Relaxed structures from a DFT study of gaseous PtS; name: platinum monosulfide

They can include metastable forms and fragments. An ion may have rearranged or come apart. Learned potentials proposed many of the starting structures.

The neutral form of PtS (1 Pt and 1 S atoms, triplet), relaxed in ωB97X-D3(BJ):
2
pbc="F F F"
Pt -0.099 -0.257 -0.983
S 0.099 0.257 0.983

The cation of PtS (1 Pt and 1 S atoms, charge +1, quartet), relaxed in ωB97X-D3(BJ):
2
pbc="F F F"
Pt -0.059 -0.262 -1.004
S 0.059 0.262 1.004

The anion of PtS (1 Pt and 1 S atoms, charge -1, doublet), relaxed in ωB97X-D3(BJ):
2
pbc="F F F"
Pt -0.081 -0.288 -1.005
S 0.081 0.288 1.005
